Relaxed structures from a DFT study of an O vacancy near the interface of amorphous Al2O3 on amorphous InGaZn4O7

They can include metastable forms and reference structures, such as a clean host or a free molecule. Learned potentials proposed many of the starting structures, and made any amorphous part.

A reaction's end (Al52Ga11H2In11O154Zn44, charge +2), relaxed in r2SCAN:
274
Lattice="11 0 0 0 11 0 0 0 25.5228" pbc="T T T"
Al 3.625 1.365 0.039
Zn 3.579 4.407 0.051
Zn 0.549 1.332 0.185
O 5.532 3.92 0.169
O 8.554 7.752 0.178
Al 10.677 4.587 0.361
Zn 2.252 6.966 0.363
Zn 10.511 7.906 0.429
Zn 5.088 8.643 0.387
Ga 6.641 0.501 0.52
O 6.999 9.73 0.593
In 7.544 5.816 0.661
O 3.206 8.843 0.786
Zn 8.609 2.312 1.405
O 2.987 5.605 1.439
O 6.006 7.201 1.438
O 3.955 1.883 1.699
O 10.41 1.554 1.816
O 6.874 1.363 2.127
O 7.75 3.986 2.052
O 0.868 7.601 2.086
In 7.735 8.447 2.132
O 10.839 4.471 2.153
In 5.702 3.193 2.267
Zn 4.457 6.515 2.38
Zn 1.352 5.694 2.57
O 8.697 6.6 2.583
Zn 2.357 8.888 2.607
Zn 10.651 10.889 2.757
Ga 3.041 0.952 3.021
O 9.523 9.338 2.991
O 1.645 10.679 3.006
Zn 0.32 2.763 3.155
O 4.855 4.868 3.316
Zn 10.465 7.644 3.489
In 8.93 4.798 3.625
O 3.782 7.903 3.615
O 6.949 9.577 3.677
O 2.143 2.406 3.809
O 4.378 10.974 3.813
Zn 6.3 0.62 3.853
O 5.481 2.506 4.372
O 1.938 5.444 4.44
Zn 5.252 8.947 4.417
In 3.426 3.822 4.647
Ga 8.64 9.989 4.645
O 10.174 3.345 4.7
O 10.268 0.151 4.785
Zn 5.735 5.727 4.816
O 0.927 8.381 4.83
Zn 1.058 10.341 5.016
O 9.939 6.319 5.051
Zn 2.599 7.273 5.052
O 7.556 4.982 5.267
O 7.66 0.433 5.369
O 6.35 7.359 5.554
Zn 4.239 0.484 5.687
In 0.361 4.797 5.722
Zn 9.399 1.569 5.898
Ga 8.121 6.817 5.899
O 8.886 8.646 5.921
O 4.637 4.643 6.092
O 2.377 0.164 6.173
In 6.427 3.222 6.178
O 5.03 9.725 6.196
O 1.799 3.534 6.629
In 10.783 7.931 6.554
O 3.231 7.673 6.827
Zn 6.595 10.792 6.882
O 5.351 1.445 7
Zn 1.473 1.61 6.971
O 8.182 2.468 7.165
Zn 5.269 8.08 7.176
O 0.553 6.108 7.421
Zn 2.779 9.557 7.384
O 10.666 1.436 7.577
O 8.671 6.75 7.736
O 0.795 9.293 7.678
Zn 4.657 5.104 7.967
O 6.214 4.006 8.241
Zn 2.296 6.775 8.228
Zn 4.214 1.154 8.528
Ga 1.956 3.801 8.475
O 5.578 6.751 8.523
O 6.715 9.694 8.456
Zn 9.68 2.817 8.563
Zn 10.981 10.781 8.557
O 2.536 2.074 8.824
Zn 6.986 2.312 8.783
Zn 7.277 5.564 8.852
Zn 10.221 5.645 8.88
O 3.819 10.275 8.899
In 8.248 8.45 8.95
O 3.088 5.075 9.113
O 0.392 3.909 9.429
O 8.773 4.423 9.433
O 9.425 10.036 9.647
O 5.657 1.367 9.904
O 2.496 7.597 9.916
O 8.555 1.973 10.111
Zn 5.666 10.234 10.071
O 10.528 6.996 10.236
O 1.083 10.936 10.183
O 7.498 7.116 10.391
Zn 5.459 7.29 10.361
In 2.786 9.569 10.604
Ga 8.518 0.276 10.796
In 2.043 1.687 10.857
Ga 1.148 7.165 11.055
Ga 8.405 3.599 11.168
Zn 3.469 5.064 11.175
Zn 10.739 9.783 11.208
Zn 0.363 4.393 11.346
O 4.748 8.866 11.256
Ga 5.353 2.438 11.354
O 6.58 3.829 11.433
O 3.652 3.134 11.453
O 7.066 10.462 11.476
Zn 9.015 6.865 11.56
O 3.257 0.26 11.798
O 9.578 4.897 11.923
O 4.913 6.132 11.937
O 1.173 8.748 11.986
O 9.801 0.217 12.125
O 1.707 5.695 12.097
O 0.714 2.659 12.2
O 9.392 8.518 12.579
H 5.46 1.424 12.776
Zn 6.454 5.324 12.754
Zn 7.643 9.253 12.808
Ga 10.209 1.76 12.948
O 8.503 2.509 12.911
Zn 4.701 7.851 12.953
Al 3.944 0.452 13.332
O 7.914 6.296 13.626
Zn 0.003 8.611 13.627
Zn 9.714 5.584 13.761
O 2.995 7.56 13.862
H 7.037 0.521 14.015
Al 2.055 6.062 14.01
Zn 1.675 2.668 14.102
O 6.335 8.425 14.113
Zn 4.5 3.29 14.156
O 2.78 4.403 14.223
O 3.357 1.734 14.263
O 0.253 6.694 14.262
O 4.188 10.008 14.326
O 6.355 4.102 14.405
O 0.136 1.437 14.463
Ga 8.056 3.242 14.588
O 7.183 10.752 14.587
O 1.211 9.725 14.721
O 9.789 3.936 14.751
Al 2.8 8.947 14.921
Al 7.545 7.366 15.006
Al 5.704 9.803 15.305
Al 0.331 0.067 15.509
O 9.053 7.842 15.839
O 7.895 1.938 15.894
O 9.686 10.451 15.926
O 4.341 5.719 15.992
O 1.87 6.034 15.96
Al 8.134 0.243 16.077
Al 2.969 4.46 16.135
Al 5.915 4.857 16.104
Al 0.265 6.768 16.106
O 1.437 3.305 16.19
O 4.632 3.302 16.173
Al 10.719 3.876 16.24
O 6.739 6.472 16.247
O 5.354 0.211 16.555
O 3.191 8.506 16.561
O 6.458 8.991 16.688
O 10.246 5.532 16.822
O 7.522 4.236 16.918
O 0.937 0.565 16.995
O 0.384 8.296 17.021
Al 9.746 8.993 16.965
Al 4.87 1.839 17.133
O 9.889 2.912 17.368
Al 3.515 6.489 17.419
Al 1.609 2.035 17.508
Al 8.002 2.601 17.644
Al 8.643 5.419 17.655
O 7.738 0.058 17.788
Al 6.42 7.504 17.807
Al 1.962 8.728 17.842
O 3.292 1.586 17.91
O 3.049 4.733 17.918
Al 6.087 10.306 18.022
O 6.197 2.442 18.213
O 5.033 6.551 18.423
O 7.779 6.64 18.59
O 2.424 7.234 18.603
O 9.489 9.449 18.665
O 1.115 2.95 18.927
O 2.247 10.107 18.851
O 5.906 8.85 19.047
O 8.786 1.923 19.181
Al 10.22 3.086 19.192
O 9.136 4.572 19.186
O 5.112 0.224 19.333
Al 8.959 0.159 19.301
Al 3.34 0.433 19.278
Al 2.511 4.195 19.494
Al 5.742 3.128 19.765
O 3.939 3.106 20.105
O 6.448 4.726 20.08
O 1.129 5.305 20.064
Al 5.183 5.96 20.087
O 0.739 8.441 20.119
Al 10.009 8.52 20.072
Al 8.154 5.654 20.219
O 10.681 0.276 20.27
Al 2.017 6.98 20.327
Al 1.197 10.173 20.434
O 9.341 7.011 20.485
O 3.559 5.593 20.622
Al 5.011 8.671 20.577
O 7.745 10.789 20.574
O 2.445 0.471 20.813
Al 6.116 0.379 20.925
O 10.571 3.041 20.989
O 3.286 8.353 20.974
O 5.908 2.106 21.184
O 5.853 7.194 21.177
Al 0.589 4.398 21.452
Al 10.755 1.432 21.71
O 9.539 9.207 21.654
O 5.265 10.011 21.66
Al 4.234 2.655 21.872
O 2.202 3.772 22.056
O 8.361 5.584 22.064
O 1.818 6.649 22.138
Al 9.034 7.327 22.212
Al 8.4 10.478 22.249
O 0.95 10.093 22.365
O 9.228 1.131 22.528
Al 3.285 5.357 22.519
Al 2.353 0.339 22.608
O 3.963 1.165 22.794
O 4.714 4.115 22.813
Al 2.958 8.088 22.754
O 6.825 0.335 22.977
O 1.07 1.628 22.976
O 10.786 4.837 22.98
O 7.624 7.984 22.995
O 4.206 6.855 23.147
Al 5.97 7.248 23.086
O 10.434 7.516 23.302
O 7.554 3.397 23.396
Al 8.957 4.596 23.36
Al 10.62 9.333 23.395
Al 5.058 10.571 23.402
Al 7.889 1.675 23.548
O 3.25 9.858 23.497
Al 0.814 6.371 23.673
Al 1.65 3.283 23.797
O 8.964 9.961 23.915
Al 6.042 4.242 23.996
O 2.28 5.113 24.097
O 5.747 8.884 24.102
O 6.53 5.909 24.205
O 1.929 7.88 24.231
Al 7.699 8.898 24.571
O 3.039 2.76 24.759
Al 2.121 9.582 25.027
O 5.048 0.417 25.093
O 0.402 3.174 25.125
O 9.069 4.738 25.14
O 0.297 9.56 25.107
O 8.001 1.48 25.272
O 0.34 6.152 25.441
O 2.182 0.335 25.514

A reaction's end (Al52Ga11H2In11O154Zn44, charge +2), relaxed in r2SCAN:
274
Lattice="11 0 0 0 11 0 0 0 25.5228" pbc="T T T"
O 2.178 0.316 0.006
Al 3.617 1.347 0.034
Zn 3.571 4.401 0.032
Zn 0.545 1.321 0.159
O 5.52 3.904 0.163
O 8.553 7.745 0.181
Zn 2.273 6.943 0.344
Al 10.681 4.581 0.363
Zn 10.515 7.897 0.404
Zn 5.092 8.632 0.381
Ga 6.656 0.498 0.489
In 7.546 5.818 0.647
O 7.005 9.727 0.591
O 3.211 8.827 0.785
Zn 8.608 2.319 1.399
O 2.992 5.591 1.445
O 6.007 7.192 1.46
O 3.944 1.857 1.7
O 10.413 1.562 1.812
O 6.873 1.358 2.103
O 7.734 3.993 2.052
O 0.872 7.592 2.106
In 7.74 8.451 2.123
In 5.677 3.181 2.222
O 10.838 4.469 2.165
Zn 4.456 6.495 2.389
Zn 1.36 5.695 2.573
O 8.71 6.615 2.597
Zn 2.363 8.882 2.59
Zn 10.66 10.888 2.727
Ga 3.038 0.938 3.028
O 9.518 9.357 2.979
O 1.64 10.665 3.014
Zn 0.326 2.753 3.155
O 4.819 4.838 3.347
Zn 10.448 7.649 3.479
In 8.942 4.8 3.606
O 3.773 7.885 3.624
O 6.946 9.583 3.676
Zn 6.263 0.554 3.779
O 2.139 2.388 3.828
O 4.347 10.916 3.822
O 5.42 2.432 4.275
Zn 5.264 8.897 4.405
O 1.943 5.438 4.461
Ga 8.646 10.025 4.623
O 10.174 3.338 4.712
In 3.404 3.806 4.693
O 10.265 0.169 4.772
Zn 5.753 5.665 4.804
O 0.884 8.379 4.853
Zn 2.557 7.296 5.043
Zn 1.042 10.338 5.009
O 9.906 6.311 5.062
O 7.553 4.923 5.247
O 7.66 0.489 5.353
O 6.329 7.301 5.54
Zn 4.229 0.379 5.708
In 0.346 4.811 5.734
Zn 9.419 1.621 5.869
Ga 8.109 6.813 5.9
O 8.838 8.665 5.882
In 6.463 3.064 5.961
O 4.774 4.471 6.149
O 2.359 0.147 6.193
O 5.119 9.68 6.195
O 1.811 3.543 6.611
In 10.715 7.943 6.566
O 3.2 7.698 6.823
Zn 6.652 10.731 6.866
O 5.382 1.42 6.97
Zn 1.457 1.615 6.969
O 8.128 2.584 7.134
Zn 5.217 8.014 7.144
O 0.525 6.134 7.416
Zn 2.656 9.541 7.442
O 10.622 1.487 7.556
O 8.68 6.802 7.726
O 0.691 9.337 7.682
Zn 4.664 5.054 7.966
Zn 2.26 6.779 8.222
Zn 4.191 1.121 8.48
Ga 1.947 3.806 8.474
O 5.595 6.705 8.501
O 6.802 9.778 8.526
Zn 6.989 2.144 8.633
Zn 9.694 2.886 8.57
Zn 10.955 10.847 8.598
O 2.527 2.073 8.791
O 5.925 3.88 8.903
Zn 10.181 5.714 8.897
O 3.777 10.258 8.873
Zn 7.207 5.567 9.03
In 8.302 8.458 9.002
O 3.054 5.122 9.053
O 0.362 3.956 9.389
O 8.739 4.465 9.39
O 9.403 10.097 9.707
O 5.644 1.355 9.868
O 2.427 7.625 9.906
Zn 5.606 10.263 10.013
O 8.536 2.029 10.06
O 10.416 7.117 10.221
O 1.081 10.982 10.19
O 7.476 7.14 10.403
Zn 5.454 7.318 10.357
Ga 5.346 3.091 10.542
In 2.773 9.579 10.644
Ga 8.569 0.38 10.806
In 2.141 1.697 10.886
Ga 1.052 7.216 11.037
O 3.671 3.269 11.244
Ga 8.426 3.651 11.175
Zn 3.38 5.209 11.202
O 4.773 8.912 11.212
Zn 0.377 4.394 11.332
Zn 10.75 9.843 11.266
O 6.647 3.932 11.534
O 7.082 10.586 11.586
Zn 8.933 6.951 11.679
O 3.263 0.238 11.82
O 9.611 4.957 11.882
O 4.905 6.183 11.918
O 1.167 8.772 11.998
H 6.52 0.239 12.098
O 1.652 5.751 12.071
O 9.8 0.274 12.156
O 0.769 2.683 12.171
O 9.419 8.623 12.605
O 8.574 2.55 12.842
Zn 6.435 5.399 12.814
H 5.64 0.963 12.968
Ga 10.275 1.817 12.967
Zn 4.749 7.914 12.976
Zn 7.881 9.557 13.203
Al 4.125 0.439 13.299
O 7.971 6.332 13.6
Zn 0.035 8.611 13.675
Zn 9.74 5.54 13.768
O 3.007 7.57 13.842
Al 2.073 6.08 14.022
O 3.435 1.768 14.127
Zn 1.757 2.672 14.11
Zn 4.607 3.255 14.123
O 6.327 8.373 14.106
O 2.828 4.431 14.19
O 0.26 6.688 14.27
O 4.206 9.986 14.347
O 0.225 1.437 14.444
O 6.401 4.118 14.414
Ga 8.051 3.166 14.54
O 9.797 3.885 14.727
O 7.261 10.629 14.671
O 1.241 9.709 14.753
Al 2.845 8.946 14.935
Al 7.546 7.374 15.007
Al 5.779 9.823 15.281
Al 0.387 0.079 15.517
O 9.04 7.911 15.816
O 7.925 1.937 15.898
Al 8.148 0.227 16.025
O 4.393 5.73 15.995
O 1.897 6.032 15.954
O 9.757 10.497 15.959
Al 3.024 4.465 16.114
Al 5.952 4.839 16.122
Al 0.29 6.753 16.117
O 1.466 3.324 16.172
O 4.653 3.296 16.16
Al 10.727 3.863 16.221
O 6.844 6.422 16.275
O 5.357 0.207 16.563
O 3.179 8.443 16.576
O 6.33 8.918 16.715
O 10.226 5.526 16.778
O 1.017 0.584 16.987
O 7.512 4.202 16.965
O 0.38 8.273 17.038
Al 9.762 9.02 16.958
Al 4.896 1.828 17.125
O 9.923 2.897 17.361
Al 3.532 6.519 17.401
Al 1.645 2.067 17.5
Al 8.018 2.576 17.635
Al 8.617 5.424 17.633
O 7.749 0.008 17.761
Al 6.43 7.494 17.832
O 3.319 1.607 17.922
O 3.077 4.739 17.903
Al 1.958 8.704 17.851
Al 6.081 10.268 17.995
O 6.21 2.41 18.227
O 5.039 6.556 18.437
O 7.787 6.632 18.622
O 2.43 7.217 18.615
O 9.508 9.437 18.672
O 2.245 10.092 18.847
O 1.136 2.963 18.925
O 5.967 8.845 19.098
O 8.805 1.904 19.166
Al 10.234 3.082 19.174
O 9.159 4.571 19.168
Al 8.949 0.137 19.273
O 5.102 0.189 19.323
Al 3.338 0.422 19.258
Al 2.529 4.203 19.475
Al 5.753 3.117 19.764
O 3.95 3.115 20.112
O 6.46 4.712 20.091
O 1.147 5.302 20.068
Al 5.197 5.949 20.092
O 0.752 8.432 20.134
Al 10.021 8.507 20.074
Al 8.179 5.639 20.212
O 10.691 0.263 20.274
Al 2.029 6.973 20.333
Al 1.203 10.167 20.428
O 9.373 6.99 20.498
O 3.571 5.591 20.634
Al 5.031 8.661 20.588
O 7.754 10.793 20.577
O 2.456 0.462 20.808
Al 6.109 0.358 20.874
O 10.577 3.033 20.98
O 3.302 8.347 20.984
O 5.907 2.079 21.181
O 5.854 7.177 21.2
Al 0.598 4.386 21.442
Al 10.758 1.424 21.697
O 9.54 9.194 21.66
O 5.281 10.008 21.668
Al 4.239 2.642 21.866
O 2.205 3.764 22.067
O 8.367 5.571 22.067
O 1.826 6.642 22.145
Al 9.04 7.315 22.214
Al 8.404 10.478 22.245
O 0.962 10.079 22.371
O 9.236 1.127 22.529
Al 3.291 5.348 22.517
Al 2.358 0.328 22.6
O 3.961 1.161 22.806
O 4.715 4.099 22.819
Al 2.967 8.081 22.756
O 6.84 0.32 23.015
O 1.068 1.615 22.979
O 10.798 4.823 22.981
O 7.631 7.962 23.006
Al 5.972 7.236 23.088
O 4.207 6.843 23.168
O 10.435 7.505 23.316
O 7.56 3.39 23.401
Al 8.97 4.584 23.357
Al 10.623 9.325 23.385
Al 5.069 10.574 23.397
Al 7.899 1.669 23.543
O 3.259 9.85 23.504
Al 0.818 6.361 23.67
Al 1.645 3.272 23.791
O 8.972 9.952 23.916
Al 6.046 4.229 23.989
O 2.284 5.107 24.105
O 5.755 8.873 24.106
O 6.526 5.896 24.218
O 1.93 7.873 24.234
Al 7.702 8.894 24.562
O 3.022 2.745 24.771
Al 2.124 9.571 25.021
O 5.049 0.409 25.097
O 0.398 3.168 25.127
O 9.074 4.734 25.143
O 0.298 9.553 25.109
O 8.025 1.482 25.27
O 0.35 6.144 25.449

A reaction's end (Al52Ga11H2In11O154Zn44, charge +2), relaxed in r2SCAN:
274
Lattice="11 0 0 0 11 0 0 0 25.5228" pbc="T T T"
O 2.196 0.308 0.032
Al 3.635 1.34 0.062
Zn 3.586 4.385 0.061
Zn 0.554 1.294 0.219
O 5.539 3.896 0.175
O 8.565 7.744 0.18
Al 10.691 4.559 0.363
Zn 2.26 6.955 0.382
Zn 10.522 7.892 0.409
Zn 5.098 8.638 0.386
Ga 6.657 0.497 0.516
O 7.018 9.727 0.591
In 7.562 5.811 0.66
O 3.22 8.826 0.806
Zn 8.622 2.314 1.409
O 6.022 7.194 1.439
O 2.991 5.585 1.454
O 3.961 1.875 1.718
O 10.413 1.546 1.844
O 6.878 1.368 2.126
O 7.755 3.986 2.065
O 0.872 7.598 2.062
In 7.739 8.45 2.136
O 10.841 4.465 2.158
In 5.702 3.186 2.27
Zn 4.463 6.518 2.371
Zn 1.347 5.696 2.575
O 8.721 6.612 2.59
Zn 2.344 8.886 2.632
Zn 10.681 10.895 2.822
Ga 3.033 0.943 3.039
O 9.515 9.358 3.006
O 1.651 10.674 3.053
Zn 0.321 2.769 3.169
O 4.879 4.867 3.309
Zn 10.462 7.651 3.462
In 8.937 4.81 3.632
O 3.788 7.892 3.624
O 6.936 9.563 3.688
Zn 6.313 0.59 3.824
O 2.144 2.42 3.81
O 4.395 10.966 3.801
O 5.421 2.482 4.418
O 1.931 5.453 4.448
Zn 5.207 8.995 4.437
In 3.425 3.845 4.624
O 10.179 3.364 4.718
Ga 8.632 9.997 4.653
O 10.266 0.155 4.828
Zn 5.721 5.786 4.802
O 0.934 8.369 4.774
O 9.933 6.326 5.066
Zn 2.605 7.28 5.067
Zn 1.05 10.323 5.156
O 7.538 5.019 5.25
O 7.637 0.438 5.367
Zn 4.305 0.641 5.644
O 6.334 7.398 5.589
In 0.358 4.826 5.748
Zn 9.38 1.598 5.892
Ga 8.106 6.838 5.91
O 8.877 8.659 5.924
O 2.449 0.301 6.141
O 4.627 4.69 6.062
In 6.419 3.276 6.173
O 4.949 9.793 6.218
In 10.781 7.948 6.509
O 1.804 3.581 6.663
O 3.239 7.716 6.837
Zn 1.439 1.67 6.911
Zn 6.571 10.83 6.892
O 5.37 1.498 7.087
O 8.149 2.493 7.143
Zn 5.309 8.152 7.216
Zn 2.909 9.657 7.312
O 0.541 6.179 7.44
O 0.831 9.471 7.385
O 10.66 1.52 7.571
O 8.646 6.786 7.739
Zn 4.657 5.189 7.914
O 6.199 4.072 8.216
Zn 2.289 6.835 8.223
O 6.645 9.678 8.428
Zn 9.614 2.89 8.519
Ga 1.929 3.822 8.511
Zn 10.963 10.801 8.451
Zn 4.164 1.212 8.565
O 5.544 6.804 8.564
Zn 6.888 2.363 8.789
O 2.494 2.113 8.937
Zn 7.249 5.613 8.879
Zn 10.188 5.751 8.915
In 8.229 8.492 8.948
O 3.812 10.329 8.954
O 3.088 5.114 9.053
O 0.357 4.004 9.413
O 8.771 4.49 9.404
O 9.411 10.102 9.524
O 5.531 1.502 10.003
O 8.472 2.056 10.05
O 2.459 7.538 9.986
Zn 5.646 10.302 10.093
O 1.069 10.798 10.068
O 10.425 7.171 10.243
O 7.5 7.148 10.375
Zn 5.529 7.383 10.407
In 2.787 9.553 10.64
Ga 8.527 0.35 10.696
In 1.874 1.546 10.857
Zn 3.43 5.457 10.982
Ga 8.409 3.696 11.138
Ga 1.036 7.203 11.086
Zn 10.657 9.738 11.139
Zn 0.349 4.404 11.326
O 4.721 8.925 11.271
Ga 5.379 2.604 11.442
O 6.592 3.993 11.363
O 7.122 10.468 11.36
O 3.585 3.349 11.482
Zn 8.901 7.011 11.682
O 9.892 0.347 11.931
O 9.595 4.991 11.885
O 4.914 6.208 11.944
O 2.947 0.198 12.039
O 1.138 8.78 12.018
O 1.659 5.722 12.072
O 0.728 2.692 12.179
H 3.329 3.568 12.408
O 9.357 8.713 12.596
Zn 6.407 5.342 12.815
Ga 10.207 1.803 12.918
H 5.491 1.911 12.912
O 8.545 2.601 12.85
Zn 4.73 7.918 12.99
Zn 7.674 9.645 13.008
O 7.936 6.345 13.581
Zn 10.988 8.64 13.607
Al 2.973 0.007 13.757
Zn 9.706 5.569 13.751
O 2.985 7.469 13.87
Al 2.031 5.983 13.958
Zn 1.656 2.701 14.144
O 2.805 4.326 14.12
O 6.32 8.411 14.082
O 0.219 6.773 14.216
Zn 4.775 2.677 14.283
O 0.16 1.39 14.396
O 3.195 1.557 14.43
O 6.442 4.081 14.416
O 4.141 9.853 14.447
Ga 8.116 3.214 14.578
O 1.565 9.963 14.632
O 7.213 10.698 14.612
O 9.87 3.932 14.737
Al 7.524 7.397 14.982
Al 2.9 8.719 15.069
Al 5.776 9.851 15.25
Al 0.386 0.101 15.528
O 1.775 5.884 15.844
O 9.039 7.857 15.824
O 7.999 1.934 15.896
O 9.772 10.426 15.853
Al 8.163 0.212 15.962
O 4.35 5.67 15.99
Al 0.24 6.754 16.048
O 4.678 3.218 16.14
Al 3.014 4.407 16.057
Al 5.951 4.83 16.064
O 1.466 3.268 16.186
O 6.77 6.439 16.226
Al 10.775 3.921 16.254
O 5.362 0.206 16.563
O 3.164 8.259 16.693
O 6.337 8.917 16.681
O 10.229 5.559 16.822
O 7.527 4.212 16.936
O 0.422 8.305 16.922
Al 9.757 8.998 16.93
O 0.917 0.575 17.041
Al 4.904 1.797 17.191
O 9.935 2.956 17.369
Al 1.638 2.03 17.517
Al 3.554 6.434 17.453
Al 8.047 2.584 17.62
Al 8.637 5.398 17.662
O 7.787 10.966 17.71
Al 6.418 7.471 17.8
O 3.307 1.565 17.931
O 3.068 4.667 17.874
Al 1.908 8.592 17.967
Al 6.109 10.247 17.975
O 6.239 2.417 18.233
O 5.05 6.511 18.451
O 7.779 6.615 18.601
O 2.393 7.077 18.646
O 9.534 9.411 18.641
O 2.284 10.048 18.826
O 1.139 2.931 18.937
O 8.829 1.875 19.132
O 5.946 8.821 19.068
Al 8.971 0.114 19.25
Al 10.242 3.069 19.186
O 9.146 4.547 19.196
O 5.137 0.192 19.302
Al 3.364 0.375 19.257
Al 2.527 4.155 19.467
Al 5.775 3.108 19.778
O 0.766 8.414 20.028
O 3.968 3.102 20.103
O 6.473 4.701 20.112
O 1.155 5.242 20.097
Al 5.207 5.929 20.117
Al 10.026 8.49 20.058
Al 8.172 5.63 20.227
O 10.704 0.235 20.26
Al 2.056 6.893 20.368
Al 1.217 10.145 20.415
O 9.365 6.982 20.487
Al 5.037 8.642 20.582
O 7.77 10.767 20.553
O 3.58 5.568 20.651
O 2.472 0.431 20.792
Al 6.131 0.346 20.879
O 10.582 2.997 20.986
O 3.305 8.315 20.978
O 5.919 2.065 21.184
O 5.871 7.169 21.199
Al 0.616 4.327 21.471
O 9.564 9.177 21.644
Al 10.768 1.388 21.698
O 5.279 9.998 21.651
Al 4.238 2.632 21.869
O 2.234 3.717 22.082
O 8.386 5.562 22.073
O 1.833 6.623 22.159
Al 9.052 7.302 22.214
Al 8.418 10.453 22.234
O 0.985 10.033 22.335
O 9.242 1.102 22.519
Al 3.31 5.322 22.545
Al 2.374 0.3 22.59
O 3.973 1.139 22.789
O 4.736 4.085 22.821
Al 2.975 8.065 22.766
O 6.85 0.3 22.99
O 1.082 1.576 22.97
O 10.809 4.79 22.991
O 7.644 7.962 22.999
Al 5.987 7.226 23.098
O 4.221 6.829 23.165
O 10.454 7.487 23.303
O 7.572 3.368 23.398
Al 8.976 4.566 23.365
Al 10.645 9.306 23.381
Al 5.079 10.565 23.395
Al 7.91 1.645 23.548
O 3.266 9.838 23.506
Al 0.832 6.338 23.685
Al 1.665 3.235 23.812
O 8.99 9.936 23.902
Al 6.062 4.213 24.004
O 2.294 5.08 24.11
O 5.764 8.867 24.103
O 6.549 5.882 24.212
O 1.948 7.856 24.246
Al 7.716 8.89 24.566
O 3.054 2.728 24.773
Al 2.14 9.563 25.039
O 5.061 0.405 25.098
O 0.414 3.135 25.139
O 9.081 4.711 25.148
O 0.317 9.549 25.09
O 8.026 1.467 25.277
O 0.35 6.124 25.444
